Relaxed structures from a DFT study of these cases:
- an As dangling bond (backed by one Al, one Ga and one In) with added F near the interface of Al2O3 on As-terminated In0.5Ga0.5As(001)
- an As dangling bond (backed by one Al, one Ga and one In) near the interface of Al2O3 on As-terminated In0.5Ga0.5As(001)

They can include metastable forms and reference structures, such as a clean host or a free molecule. Learned potentials proposed many of the starting structures, and made any amorphous part.

A periodic cell (Al58As56FGa24H3In24O81, charge -1, net moment 1 μB), relaxed in r2SCAN:
247
Lattice="11.849 0 0 0 11.7451 0 -0.5169 -0.4714 31.2563" pbc="T T T"
As 3.609 3.575 0.165
As 8.156 7.627 0.248
As 7.927 1.959 0.313
As 1.982 1.638 0.385
As 10.642 4.709 0.378
As 0.724 6.339 0.477
As 3.572 9.468 0.636
As 9.644 9.594 0.641
In 5.844 8.557 1.493
In 5.708 2.849 1.714
In 11.744 2.765 1.743
Ga 2.714 5.358 1.749
Ga 8.518 11.64 1.698
Ga 9.034 5.844 1.849
In 11.787 8.497 1.824
Ga 2.994 11.547 1.752
As 4.21 6.987 3.011
As 10.118 1.21 3.124
As 7.423 4.325 3.099
As 7.293 10.034 3.199
As 1.462 10.127 3.198
As 4.32 1.23 3.282
As 1.449 4.058 3.409
As 10.204 7.211 3.485
Ga 2.872 8.539 4.531
Ga 8.756 2.755 4.559
In 5.76 5.657 4.652
Ga 8.708 8.663 4.75
In 11.677 11.515 4.693
Ga 2.893 2.644 4.763
In 11.748 5.612 4.837
In 5.816 11.479 4.787
As 7.428 1.294 6.129
As 1.528 7.163 6.148
As 4.152 10.002 6.147
As 1.467 1.201 6.182
As 4.229 4.168 6.187
As 10.058 4.154 6.18
As 7.33 7.149 6.157
As 10.091 10.097 6.211
In 11.719 2.712 7.617
Ga 2.847 5.665 7.605
Ga 8.708 5.682 7.612
In -0.123 8.595 7.626
Ga 2.824 11.486 7.639
Ga 8.754 11.591 7.637
In 5.822 2.709 7.654
In 5.769 8.609 7.662
As 4.191 1.239 9.106
As 10.119 1.275 9.112
As 1.454 4.223 9.07
As 7.368 4.232 9.124
As 4.174 7.115 9.106
As 10.083 7.145 9.09
As 1.453 10.06 9.133
As 7.378 10.12 9.095
Ga 2.823 2.755 10.529
Ga 8.761 2.766 10.542
In 11.662 5.648 10.548
In 5.74 5.671 10.607
Ga 2.809 8.56 10.57
Ga 8.738 8.656 10.563
In -0.142 11.554 10.582
In 5.803 11.558 10.611
As 1.427 1.347 12.008
As 7.399 1.36 12.04
As 1.391 7.115 12.025
As 7.339 7.186 12.021
As 4.214 10.01 12.01
As 4.147 4.189 12.084
As 10.108 4.166 12.067
As 10.106 10.119 12.065
Ga 2.826 -0.193 13.319
Ga 8.687 5.675 13.416
Ga 8.798 -0.053 13.495
Ga 2.698 5.627 13.504
In -0.157 8.613 13.519
In -0.137 2.749 13.619
In 5.825 2.8 13.572
In 5.784 8.602 13.611
As 4.16 1.217 14.81
As 1.446 10.223 14.829
As 4.025 7.087 14.949
As 9.991 7.112 14.886
As 7.442 10.245 14.902
As 7.336 4.395 15.067
As 10.145 1.315 15.169
As 1.406 4.214 15.166
Ga 2.869 8.838 16.282
Ga 8.807 8.757 16.326
In 5.655 -0.227 16.378
Ga 2.799 2.489 16.431
Ga 8.718 2.919 16.478
In 11.542 5.763 16.499
In 5.54 5.701 16.591
In -0.072 11.487 16.63
As 0.772 7.955 17.517
As 6.598 7.965 17.518
H 8.429 0.328 17.766
As 2.128 0.559 17.812
As 7.323 1.366 17.777
As 4.561 3.507 17.781
As 10.658 9.441 17.945
As 4.678 9.59 17.874
As 9.969 4.532 18.263
H 1.096 7.663 18.969
Al 2.993 3.992 19.435
O 9.614 -0.218 19.748
O 1.39 4.704 19.738
O 6.874 5.929 19.836
Al -0.181 3.784 19.862
Al 6.913 7.881 19.912
O -0.012 1.997 19.962
Al 8.628 5.748 19.992
Al 1.568 1.098 20.089
Al 7.455 1.781 20.201
O 6.938 9.657 20.183
O 4.528 0.41 20.312
O 8.762 7.526 20.412
Al 10.399 1.083 20.505
O 9.125 2.362 20.535
O 3.804 5.214 20.547
Al 8.33 10.708 20.523
O 2.731 2.541 20.629
Al 5.624 10.868 20.616
Al 4.49 2.027 20.746
O 6.1 2.843 20.71
Al 5.462 5.79 20.877
O 7.126 0.204 20.96
Al 2.108 5.896 21.018
O 5.438 7.559 21.073
O 1.135 -0.063 21.304
O 2.613 7.575 21.382
O 11.13 3.903 21.588
O 8.732 5.002 21.625
O 0.358 6.447 21.561
Al 9.834 8.295 21.667
O -0.323 8.957 21.839
O 9.115 9.921 21.896
Al 9.319 3.36 22.025
Al 4.125 8.367 21.99
O 4.718 10.083 21.997
O 10.503 0.77 22.284
O 6.223 5.178 22.404
Al 1.059 7.908 22.362
Al 0.633 10.459 22.387
O 4.398 2.726 22.482
Al 6.167 3.379 22.466
O 1.961 4.832 22.484
Al 0.155 5.055 22.607
O 7.782 2.599 22.66
Al 2.709 3.281 22.759
Al 7.91 5.946 22.941
O 9.296 7.208 22.995
O 1.916 9.443 23.025
Al 9.722 10.905 23.241
Al 11.409 1.891 23.332
O 1.231 2.492 23.293
Al 4.77 11.032 23.559
O 5.868 0.801 23.744
O 10.083 3.03 23.678
O 4.088 7.753 23.69
O 11.402 10.769 23.854
O 8.468 0.105 24.034
O 1.199 7.334 24.05
O 3.514 0.562 24.093
Al 7.436 1.551 24.052
O 7.086 7.143 24.174
O 6.109 3.186 24.315
O 11.387 5.224 24.283
O 6.121 10.075 24.342
Al 4.614 1.992 24.445
O 8.286 4.902 24.418
Al 2.566 8.588 24.538
O 9.041 9.512 24.519
O 3.225 3.37 24.607
Al 8.792 7.789 24.613
Al 5.396 7.218 24.744
O 3.735 10.01 24.823
Al 9.937 4.315 24.908
O -0.026 1.44 24.999
Al 7.694 10.517 24.953
Al 1.508 2.458 25.186
Al 6.668 4.629 25.162
O 5.128 5.522 25.258
Al 0.785 6.101 25.279
Al -0.15 -0.23 25.431
Al 3.002 -0.249 25.658
Al 3.6 4.688 25.828
O 2.451 5.955 25.849
O 7.828 1.684 25.874
O 9.523 7.057 25.971
Al 5.308 9.891 25.956
O 1.327 10.838 26.053
O 2.461 1.373 26.225
O 0.942 3.782 26.172
O 4.915 2.037 26.269
O 5.354 8.141 26.255
O 2.192 8.496 26.289
O 10.312 0.102 26.522
O 9.826 3.477 26.458
Al 9.465 1.701 26.647
O 7.096 10.295 26.582
O 6.769 4.107 26.812
O 0.272 6.761 26.845
O 4.415 11.164 26.826
Al 6.505 2.347 26.872
Al 10.581 7.597 27.234
O 11.138 9.308 27.296
Al 2.134 7.009 27.409
Al 1.131 9.576 27.371
Al 3.457 2.114 27.511
O 3.441 3.928 27.466
Al 1.12 3.747 27.917
O 3.836 6.565 28.005
Al 5.208 7.641 27.976
Al 10.575 10.869 28.034
Al 9.674 3.742 28.34
Al 7.649 10.058 28.258
O 9.292 1.981 28.401
Al 6.699 4.846 28.425
O 6.569 6.595 28.403
O 8.355 8.503 28.393
O 1.771 2.157 28.493
O 6.79 2.115 28.566
O 11.352 4.152 28.641
O 1.66 5.392 28.641
O 0.353 11.19 28.583
Al 4.711 11.254 28.592
O 1.769 8.446 28.653
O 4.698 9.176 28.721
O 8.991 11.162 28.739
O 8.433 4.94 28.776
O 10.334 6.792 28.818
O 4.373 1.343 28.856
Al 3.61 5.088 29.042
O 6.492 11.221 28.976
Al 8.409 6.875 29.069
O 2.921 11.016 29.068
Al 1.59 0.522 29.281
Al 7.899 0.845 29.263
O 5.311 4.173 29.286
Al -0.079 5.773 29.325
Al 3.075 9.271 29.556
Al 5.451 2.423 29.813
F 3.667 5.887 30.544
H 9.519 9.347 30.457

A periodic cell (Al58As56FGa24H3In24O81, charge -1, net moment 1 μB), relaxed in r2SCAN:
247
Lattice="11.849 0 0 0 11.7451 0 -0.5169 -0.4714 31.2563" pbc="T T T"
As 0.88 0.593 0.27
As 7.969 1.994 0.321
As 8.195 7.678 0.266
As 10.67 4.759 0.409
As 0.713 6.406 0.483
As 4.047 9.967 0.648
As 9.649 9.655 0.656
In 5.603 3.057 1.549
In -0.01 2.689 1.563
In 5.973 8.526 1.616
Ga 2.754 5.415 1.653
Ga 2.649 11.65 1.766
Ga 8.531 11.712 1.755
Ga 9.058 5.871 1.881
In 11.732 8.513 1.86
As 4.144 7.091 2.997
As 10.113 1.331 3.116
As 4.195 1.363 3.095
As 7.394 4.352 3.051
As 7.313 10.118 3.248
As 1.456 4.077 3.281
As 1.456 10.051 3.257
As 10.174 7.248 3.528
Ga 8.704 2.786 4.547
In 5.755 5.72 4.589
Ga 2.861 8.561 4.615
In 5.687 11.609 4.646
In 11.645 11.569 4.633
Ga 2.872 2.722 4.694
In 11.761 5.59 4.754
Ga 8.707 8.728 4.788
As 1.455 1.252 6.115
As 7.349 1.329 6.072
As 4.211 4.234 6.128
As 10.038 4.191 6.134
As 1.495 7.146 6.14
As 7.304 7.195 6.135
As 4.15 10.084 6.118
As 10.102 10.157 6.206
Ga 8.71 -0.108 7.587
In 11.693 2.735 7.568
In 5.788 2.769 7.609
Ga 2.833 5.685 7.59
Ga 8.69 5.716 7.572
In 11.716 8.622 7.603
In 5.748 8.664 7.633
Ga 2.787 11.54 7.601
As 1.432 4.237 9.032
As 4.166 1.286 9.059
As 10.085 1.31 9.063
As 7.348 4.27 9.084
As 4.156 7.155 9.068
As 10.062 7.175 9.053
As 1.437 10.099 9.096
As 7.361 10.16 9.062
In -0.173 -0.159 10.54
Ga 2.796 2.779 10.502
Ga 8.741 2.8 10.503
In 11.645 5.672 10.508
Ga 2.793 8.597 10.535
Ga 8.716 8.685 10.529
In 5.778 -0.142 10.57
In 5.723 5.711 10.572
As 1.4 1.37 11.975
As 7.381 1.393 12
As 4.135 4.214 12.04
As 10.093 4.192 12.024
As 1.375 7.14 11.975
As 7.327 7.213 11.991
As 4.201 10.046 11.964
As 10.086 10.143 12.026
Ga 2.81 -0.168 13.282
Ga 8.678 5.692 13.385
Ga 8.769 -0.032 13.463
In 5.811 2.825 13.546
Ga 2.68 5.65 13.461
In -0.179 8.623 13.479
In -0.159 2.778 13.59
In 5.772 8.644 13.57
As 4.152 1.233 14.773
As 1.425 10.235 14.771
As 4.011 7.125 14.883
As 9.977 7.124 14.858
As 7.423 10.272 14.882
As 7.332 4.417 15.037
As 10.117 1.338 15.132
As 1.392 4.238 15.125
Ga 2.858 8.865 16.233
Ga 8.784 8.767 16.299
In 5.635 -0.202 16.371
Ga 2.8 2.515 16.397
Ga 8.691 2.929 16.477
In 5.515 5.742 16.528
In 11.53 5.776 16.48
In -0.094 -0.247 16.571
As 0.762 7.975 17.475
As 6.587 7.974 17.506
As 2.107 0.551 17.733
As 4.567 3.576 17.699
H 8.413 0.346 17.781
As 7.301 1.382 17.798
As 4.656 9.595 17.837
As 10.643 9.46 17.897
As 9.986 4.528 18.262
H 1.091 7.695 18.928
Al 3.027 3.98 19.409
O 9.639 -0.216 19.754
O 1.418 4.694 19.754
O 6.885 5.924 19.839
O -0.004 1.995 19.936
Al -0.152 3.779 19.874
Al 6.919 7.874 19.911
Al 1.574 1.08 20.019
Al 8.64 5.74 19.996
Al 7.439 1.78 20.242
O 6.951 9.653 20.184
O 4.548 0.362 20.373
O 2.773 2.471 20.429
O 8.778 7.52 20.404
Al 10.412 1.093 20.512
O 9.12 2.361 20.548
O 3.825 5.192 20.546
Al 8.358 10.698 20.516
Al 5.667 10.856 20.696
Al 4.438 1.969 20.838
O 6.044 2.794 20.757
Al 5.473 5.778 20.881
O 7.163 0.191 20.994
Al 2.139 5.871 21.03
O 5.451 7.55 21.084
O 1.146 -0.066 21.263
O 2.638 7.554 21.39
O 11.159 3.88 21.608
O 8.747 4.993 21.63
O 0.38 6.428 21.577
Al 9.855 8.279 21.665
O -0.296 8.943 21.807
O 9.138 9.907 21.89
Al 9.327 3.349 22.045
Al 4.14 8.35 22.022
O 4.759 10.057 22.055
O 10.531 0.798 22.294
O 6.224 5.156 22.411
Al 1.084 7.905 22.351
Al 0.659 10.453 22.355
O 4.321 2.748 22.526
Al 6.135 3.359 22.497
O 1.992 4.86 22.535
Al 0.174 5.041 22.629
O 7.775 2.602 22.671
Al 7.911 5.928 22.946
Al 2.744 3.394 23.045
O 9.298 7.198 22.994
O 1.956 9.449 23.002
Al 9.733 10.896 23.232
Al 11.438 1.909 23.361
O 1.257 2.546 23.41
Al 4.785 11.022 23.611
O 5.869 0.81 23.745
O 10.095 3.034 23.703
O 4.091 7.733 23.72
O 11.41 10.734 23.816
O 8.477 0.088 24.026
Al 7.452 1.535 24.053
O 1.185 7.388 24.059
O 3.535 0.548 24.175
O 7.083 7.129 24.173
O 6.096 3.171 24.342
O 11.409 5.218 24.307
O 8.285 4.887 24.424
O 6.143 10.092 24.398
Al 4.628 1.97 24.546
O 9.052 9.495 24.529
Al 8.788 7.773 24.612
Al 2.569 8.603 24.563
O 3.274 3.37 24.78
Al 5.399 7.2 24.775
Al 9.944 4.325 24.934
O 3.765 9.985 24.863
O -0.022 1.374 25.008
Al 7.727 10.515 24.991
Al 6.671 4.614 25.178
Al 1.485 2.39 25.323
O 5.139 5.511 25.314
Al 0.751 6.179 25.277
Al -0.142 -0.305 25.412
Al 3.015 -0.297 25.714
O 7.863 1.663 25.869
O 2.37 5.865 25.851
Al 3.627 4.721 26.035
O 9.516 7.009 25.958
Al 5.339 9.866 26.011
O 1.348 10.73 25.962
O 2.462 1.293 26.33
O 0.902 3.642 26.336
O 5.388 8.117 26.289
O 2.228 8.422 26.326
O 4.939 1.982 26.351
O 10.314 0.054 26.506
O 9.842 3.469 26.474
Al 9.51 1.68 26.643
O 7.129 10.289 26.621
O 6.807 4.069 26.817
Al 6.546 2.309 26.886
O 0.243 6.76 26.859
O 4.415 11.098 26.91
Al 10.543 7.578 27.241
O 11.131 9.264 27.26
Al 2.13 6.913 27.443
Al 1.133 9.524 27.368
Al 3.449 2.036 27.629
O 3.377 3.84 27.603
O 3.889 6.361 27.857
Al 1.216 3.699 28.049
Al 5.191 7.538 27.993
Al 10.612 10.825 28.012
Al 9.742 3.715 28.347
Al 7.688 10.02 28.287
O 9.363 1.948 28.406
Al 6.776 4.835 28.409
O 6.627 6.578 28.405
O 8.439 8.477 28.374
O 0.454 11.085 28.42
O 6.861 2.039 28.562
O 1.796 2.055 28.651
O -0.448 4.116 28.73
O 1.653 5.451 28.693
O 1.784 8.389 28.687
Al 4.737 11.22 28.677
O 8.494 4.914 28.783
O 10.341 6.774 28.834
O 4.687 9.053 28.767
O 9.039 11.127 28.752
O 4.438 1.305 28.942
O 6.52 11.137 29.049
Al 8.443 6.857 29.072
O 2.965 10.972 29.199
Al 7.986 0.814 29.284
O 5.445 4.147 29.304
Al 3.709 5.066 29.261
Al -0.072 5.772 29.334
Al 1.537 0.413 29.398
Al 3.087 9.192 29.574
Al 5.555 2.401 29.811
F 4.014 6.408 30.334
H 9.54 9.382 30.477
As 3.093 3.388 31.226

A periodic cell (Al58As56FGa24H3In24O81), relaxed in r2SCAN:
247
Lattice="11.849 0 0 0 11.7451 0 -0.5169 -0.4714 31.2563" pbc="T T T"
As 3.597 3.592 0.172
As 7.913 1.982 0.303
As 8.155 7.667 0.256
As 2.001 1.662 0.392
As 10.647 4.737 0.388
As 0.719 6.359 0.471
As 3.547 9.466 0.639
As 9.633 9.619 0.644
In 5.822 8.575 1.494
In 11.749 2.787 1.749
Ga 8.472 11.653 1.721
In 5.675 2.857 1.756
Ga 2.69 5.362 1.769
Ga 2.995 11.553 1.753
Ga 9.035 5.869 1.861
In 11.767 8.496 1.852
As 4.196 6.993 3.013
As 10.105 1.221 3.105
As 7.411 4.345 3.099
As 7.265 10.045 3.206
As 1.448 10.142 3.195
As 4.302 1.226 3.301
As 1.438 4.067 3.427
As 10.19 7.222 3.506
Ga 8.737 2.763 4.549
Ga 2.849 8.542 4.53
In 5.744 5.666 4.662
In 11.655 11.519 4.693
Ga 2.881 2.649 4.777
Ga 8.695 8.679 4.758
In 5.802 11.488 4.808
In 11.739 5.621 4.852
As 7.422 1.309 6.125
As 4.135 9.998 6.14
As 1.444 1.208 6.177
As 4.219 4.173 6.19
As 10.042 4.154 6.168
As 1.518 7.174 6.152
As 7.314 7.162 6.154
As 10.077 10.107 6.214
In 11.699 2.715 7.623
Ga 2.839 5.672 7.607
Ga 8.689 5.684 7.604
In 11.714 8.605 7.631
Ga 2.799 11.483 7.632
Ga 8.744 11.602 7.639
In 5.812 2.716 7.658
In 5.75 8.611 7.67
As 4.178 1.234 9.088
As 10.106 1.278 9.113
As 1.439 4.23 9.06
As 7.358 4.239 9.12
As 4.161 7.115 9.107
As 10.071 7.142 9.077
As 1.441 10.065 9.133
As 7.363 10.129 9.085
Ga 2.809 2.752 10.516
Ga 8.751 2.773 10.542
In 5.731 5.675 10.609
In 11.651 5.653 10.55
Ga 2.799 8.564 10.571
Ga 8.721 8.657 10.552
In -0.152 11.559 10.585
In 5.788 11.561 10.613
As 1.419 1.351 12.001
As 7.387 1.366 12.03
As 1.381 7.12 12.018
As 7.331 7.189 12.014
As 4.205 10.011 12.005
As 4.138 4.183 12.067
As 10.1 4.168 12.061
As 10.094 10.116 12.05
Ga 2.82 -0.189 13.314
Ga 8.682 5.678 13.412
Ga 8.783 -0.056 13.487
Ga 2.69 5.623 13.493
In -0.169 8.615 13.518
In -0.143 2.754 13.616
In 5.815 2.8 13.571
In 5.778 8.606 13.61
As 4.153 1.217 14.804
As 1.437 10.227 14.817
As 4.022 7.081 14.932
As 9.984 7.111 14.881
As 7.433 10.248 14.899
As 7.331 4.397 15.058
As 10.139 1.312 15.154
As 1.402 4.217 15.157
Ga 2.862 8.835 16.264
Ga 8.799 8.756 16.322
In 5.645 -0.225 16.379
Ga 2.795 2.492 16.427
Ga 8.706 2.913 16.472
In 11.537 5.762 16.495
In 5.532 5.701 16.587
In -0.077 11.489 16.627
As 0.769 7.954 17.504
As 6.592 7.962 17.51
H 8.428 0.322 17.762
As 2.126 0.56 17.803
As 7.32 1.359 17.777
As 4.562 3.508 17.769
As 10.654 9.441 17.934
As 4.667 9.582 17.857
As 9.97 4.521 18.252
H 1.1 7.669 18.955
Al 3 3.989 19.434
O 9.62 -0.222 19.743
O 1.396 4.7 19.737
O 6.875 5.927 19.83
Al -0.174 3.778 19.859
Al 6.915 7.88 19.907
O -0.005 1.993 19.96
Al 8.629 5.744 19.985
Al 1.574 1.094 20.086
Al 7.459 1.778 20.204
O 6.941 9.657 20.174
O 4.537 0.402 20.309
O 8.766 7.523 20.406
Al 10.405 1.078 20.501
O 9.13 2.359 20.531
O 3.81 5.209 20.546
Al 8.337 10.704 20.519
O 2.741 2.535 20.625
Al 5.636 10.868 20.628
O 6.1 2.838 20.711
Al 4.495 2.017 20.754
Al 5.467 5.788 20.875
O 7.136 0.201 20.965
Al 2.115 5.891 21.018
O 5.444 7.558 21.072
O 1.145 -0.067 21.301
O 2.62 7.57 21.385
O 11.136 3.901 21.585
O 8.737 4.999 21.619
O 0.365 6.444 21.563
Al 9.841 8.29 21.662
O -0.316 8.954 21.838
O 9.12 9.915 21.892
Al 9.326 3.358 22.019
Al 4.132 8.363 21.99
O 4.726 10.08 22.002
O 10.51 0.764 22.282
O 6.229 5.176 22.403
Al 1.066 7.903 22.363
Al 0.642 10.455 22.383
O 4.403 2.718 22.489
Al 6.172 3.378 22.466
O 1.967 4.826 22.485
Al 0.161 5.05 22.606
O 7.787 2.598 22.656
Al 2.714 3.277 22.762
Al 7.917 5.943 22.936
O 9.302 7.203 22.992
O 1.926 9.44 23.025
Al 9.732 10.9 23.235
Al 11.416 1.885 23.331
O 1.238 2.485 23.298
Al 4.777 11.028 23.563
O 5.876 0.797 23.745
O 10.089 3.026 23.675
O 4.097 7.752 23.694
O 11.412 10.766 23.852
O 8.477 0.099 24.03
Al 7.448 1.544 24.043
O 3.521 0.558 24.1
O 1.207 7.332 24.054
O 7.094 7.138 24.178
O 6.115 3.186 24.318
O 11.398 5.219 24.287
O 6.128 10.069 24.345
Al 4.622 1.988 24.442
O 8.294 4.9 24.416
Al 2.576 8.585 24.535
O 9.051 9.507 24.519
O 3.231 3.365 24.614
Al 8.801 7.784 24.61
Al 5.405 7.22 24.747
O 3.743 10.006 24.83
Al 9.944 4.313 24.9
O -0.024 1.438 25.003
Al 7.704 10.512 24.951
Al 1.515 2.452 25.19
Al 6.675 4.633 25.159
O 5.134 5.524 25.261
Al 0.791 6.102 25.282
Al -0.142 -0.235 25.428
Al 3.01 -0.252 25.664
Al 3.61 4.683 25.829
O 7.845 1.685 25.864
O 2.455 5.945 25.86
O 9.53 7.057 25.974
Al 5.317 9.889 25.957
O 1.332 10.833 26.062
O 2.466 1.367 26.235
O 0.952 3.77 26.184
O 4.924 2.027 26.269
O 5.366 8.139 26.265
O 2.204 8.485 26.289
O 10.321 0.096 26.524
O 9.835 3.479 26.455
Al 9.482 1.699 26.635
O 7.106 10.3 26.583
O 6.774 4.109 26.813
O 4.421 11.156 26.835
Al 6.519 2.346 26.852
O 0.279 6.756 26.858
Al 10.587 7.598 27.234
O 11.15 9.307 27.306
Al 2.147 7.001 27.411
Al 1.141 9.557 27.359
Al 3.473 2.113 27.51
O 3.475 3.928 27.475
Al 1.119 3.739 27.925
O 3.846 6.563 28.022
Al 5.219 7.64 27.985
Al 10.59 10.874 28.037
Al 9.679 3.743 28.322
Al 7.658 10.058 28.255
O 9.307 1.978 28.395
Al 6.705 4.835 28.431
O 6.572 6.584 28.426
O 8.354 8.5 28.397
O 6.808 2.104 28.546
O 1.79 2.163 28.505
O 11.353 4.151 28.649
O 1.67 5.38 28.649
O 0.353 11.207 28.609
Al 4.722 11.244 28.597
O 1.777 8.442 28.654
O 4.706 9.174 28.736
O 9.004 11.157 28.745
O 8.439 4.933 28.788
O 10.335 6.794 28.82
O 4.382 1.338 28.862
Al 3.621 5.078 29.043
O 6.505 11.219 28.984
Al 8.413 6.872 29.066
O 2.932 11.018 29.084
Al 7.921 0.843 29.247
Al 1.605 0.527 29.282
O 5.334 4.148 29.319
Al -0.072 5.778 29.309
Al 3.077 9.271 29.556
Al 5.487 2.39 29.794
H 9.498 9.365 30.457
F 3.674 5.855 30.558

A periodic cell (Al58As56FGa24H3In24O81, net moment 2 μB), relaxed in r2SCAN:
247
Lattice="11.849 0 0 0 11.7451 0 -0.5169 -0.4714 31.2563" pbc="T T T"
As 3.609 3.569 0.154
As 7.935 1.94 0.313
As 8.185 7.598 0.253
As 1.967 1.652 0.378
As 10.643 4.701 0.375
As 0.719 6.337 0.444
As 9.645 9.589 0.629
As 4.156 9.985 0.591
In 6.007 8.466 1.648
In 5.741 2.874 1.675
Ga 2.702 5.354 1.701
Ga 8.549 11.647 1.687
In 11.751 2.79 1.766
In 11.766 8.478 1.8
Ga 9.067 5.839 1.864
Ga 2.961 11.69 1.877
As 4.17 7.018 2.976
As 10.133 1.225 3.124
As 7.441 4.339 3.09
As 1.505 10.095 3.142
As 4.373 1.314 3.328
As 7.367 10.073 3.255
As 1.474 4.089 3.412
As 10.225 7.221 3.499
Ga 8.776 2.774 4.571
In 5.793 5.702 4.626
Ga 2.901 8.571 4.562
In 11.73 11.542 4.658
Ga 2.923 2.704 4.792
Ga 8.766 8.691 4.79
In 5.839 11.504 4.81
In -0.073 5.632 4.851
As 7.455 1.321 6.137
As 1.501 1.223 6.169
As 4.263 4.233 6.185
As 10.08 4.175 6.183
As 1.551 7.189 6.155
As 7.356 7.177 6.154
As 4.177 10.028 6.158
As 10.159 10.131 6.211
In -0.108 2.724 7.616
Ga 2.874 5.703 7.622
Ga 8.727 5.702 7.617
Ga 8.794 11.616 7.638
In 5.847 2.748 7.655
In -0.089 8.623 7.651
In 5.796 8.628 7.675
Ga 2.844 11.515 7.652
As 4.216 1.272 9.099
As 10.144 1.298 9.117
As 1.475 4.244 9.06
As 7.391 4.259 9.13
As 4.199 7.143 9.117
As 10.103 7.167 9.087
As 1.482 10.089 9.145
As 7.411 10.145 9.087
Ga 2.841 2.779 10.532
Ga 8.782 2.788 10.549
In -0.167 5.666 10.549
In 5.76 5.693 10.619
Ga 2.834 8.587 10.584
Ga 8.758 8.678 10.568
In -0.122 11.576 10.595
In 5.828 11.583 10.607
As 1.446 1.372 12.009
As 7.418 1.382 12.039
As 1.409 7.137 12.021
As 7.361 7.208 12.023
As 4.242 10.037 12.01
As 4.165 4.208 12.082
As 10.128 4.188 12.067
As 10.124 10.137 12.067
Ga 2.845 -0.172 13.319
Ga 8.705 5.694 13.421
Ga 8.81 -0.037 13.5
Ga 2.712 5.646 13.503
In -0.142 8.627 13.526
In -0.122 2.769 13.623
In 5.838 2.815 13.577
In 5.804 8.621 13.616
As 4.173 1.235 14.811
As 1.463 10.242 14.824
As 4.042 7.102 14.943
As 10.006 7.128 14.891
As 7.457 10.261 14.907
As 7.348 4.412 15.065
As 10.158 1.332 15.167
As 1.42 4.234 15.165
Ga 2.88 8.849 16.277
Ga 8.821 8.772 16.334
In 5.662 -0.214 16.379
Ga 2.806 2.506 16.43
Ga 8.723 2.931 16.479
In 11.552 5.773 16.507
In -0.059 -0.245 16.629
In 5.547 5.712 16.595
As 0.788 7.965 17.513
As 6.608 7.974 17.517
H 8.435 0.339 17.763
As 2.138 0.576 17.812
As 7.328 1.375 17.771
As 4.563 3.518 17.786
As 10.677 9.455 17.947
As 4.687 9.6 17.869
As 9.968 4.531 18.254
H 1.124 7.684 18.965
Al 2.984 3.989 19.437
O 9.596 -0.234 19.745
O 1.378 4.695 19.739
O 6.86 5.923 19.835
Al -0.19 3.768 19.858
Al 6.901 7.873 19.915
O -0.022 1.98 19.961
Al 8.615 5.74 19.987
Al 1.56 1.086 20.094
Al 7.443 1.774 20.197
O 6.921 9.645 20.191
O 4.506 0.4 20.314
O 8.753 7.517 20.41
Al 10.385 1.066 20.499
O 9.115 2.349 20.528
Al 8.312 10.698 20.527
O 3.79 5.206 20.555
Al 5.604 10.857 20.613
Al 4.481 2.016 20.749
O 2.719 2.54 20.65
O 6.087 2.836 20.707
Al 5.449 5.781 20.878
O 7.106 0.197 20.952
Al 2.092 5.888 21.023
O 5.423 7.549 21.076
O 1.131 -0.078 21.305
O 2.595 7.566 21.393
O 11.116 3.891 21.581
O 8.72 4.99 21.619
O 0.342 6.439 21.569
Al 9.823 8.285 21.667
O -0.336 8.947 21.847
O 9.1 9.909 21.898
Al 9.307 3.347 22.015
Al 4.11 8.355 21.994
O 4.698 10.072 21.997
O 10.491 0.75 22.279
O 6.212 5.168 22.405
Al 1.042 7.894 22.378
Al 0.623 10.447 22.39
O 4.392 2.708 22.488
Al 6.157 3.37 22.463
O 1.942 4.816 22.486
Al 0.138 5.04 22.603
O 7.769 2.586 22.654
Al 2.691 3.258 22.728
Al 7.9 5.935 22.935
O 9.284 7.196 22.995
O 1.898 9.43 23.043
Al 9.712 10.894 23.238
Al 11.396 1.872 23.326
O 1.218 2.47 23.285
Al 4.753 11.019 23.557
O 5.854 0.785 23.747
O 10.069 3.011 23.669
O 4.072 7.743 23.697
O 11.392 10.763 23.857
O 8.456 0.094 24.033
Al 7.422 1.538 24.045
O 3.499 0.547 24.095
O 1.184 7.318 24.07
O 7.074 7.128 24.175
O 6.1 3.172 24.315
O 11.37 5.207 24.281
O 6.104 10.06 24.341
Al 4.6 1.981 24.434
O 8.276 4.889 24.413
O 9.028 9.501 24.522
O 3.209 3.355 24.601
Al 8.777 7.778 24.609
Al 2.549 8.572 24.553
Al 5.385 7.207 24.74
O 3.718 9.996 24.834
Al 9.922 4.295 24.893
Al 7.679 10.506 24.948
O -0.042 1.437 25.003
Al 1.499 2.454 25.172
Al 6.657 4.62 25.154
O 5.117 5.511 25.258
Al 0.776 6.062 25.285
Al -0.158 -0.235 25.431
Al 2.985 -0.259 25.658
Al 3.589 4.672 25.817
O 7.815 1.667 25.873
O 2.448 5.948 25.854
O 9.501 7.052 25.976
Al 5.293 9.882 25.953
O 1.311 10.827 26.068
O 2.44 1.364 26.224
O 0.935 3.787 26.158
O 4.899 2.026 26.267
O 5.345 8.131 26.254
O 2.179 8.487 26.318
O 9.815 3.461 26.447
O 10.305 0.088 26.527
Al 9.454 1.685 26.635
O 7.078 10.292 26.58
O 6.761 4.095 26.806
O 4.396 11.15 26.834
Al 6.492 2.337 26.862
O 0.263 6.736 26.857
Al 10.575 7.584 27.221
O 11.127 9.291 27.309
Al 2.126 6.987 27.407
Al 1.114 9.566 27.385
Al 3.444 2.107 27.498
O 3.423 3.918 27.465
Al 1.112 3.737 27.905
O 3.827 6.559 28.009
Al 5.208 7.622 27.965
Al 10.559 10.857 28.036
Al 9.662 3.732 28.314
Al 7.629 10.059 28.255
O 9.272 1.973 28.391
Al 6.689 4.826 28.418
O 6.565 6.575 28.398
O 8.318 8.502 28.413
O 1.75 2.146 28.492
O 6.767 2.118 28.566
O 11.339 4.143 28.626
O 1.651 5.381 28.636
O 0.337 11.171 28.598
Al 4.7 11.262 28.59
O 1.752 8.43 28.693
O 4.691 9.147 28.728
O 8.975 11.156 28.74
O 8.424 4.924 28.775
O 10.311 6.787 28.808
O 4.348 1.339 28.857
Al 3.596 5.084 29.041
Al 8.392 6.861 29.041
O 6.475 11.223 28.977
O 2.907 10.998 29.074
Al 7.891 0.848 29.25
Al 1.575 0.512 29.271
O 5.292 4.177 29.285
Al -0.094 5.77 29.288
Al 3.075 9.253 29.528
Al 5.427 2.427 29.803
H 9.506 9.329 30.44
F 3.633 5.907 30.539
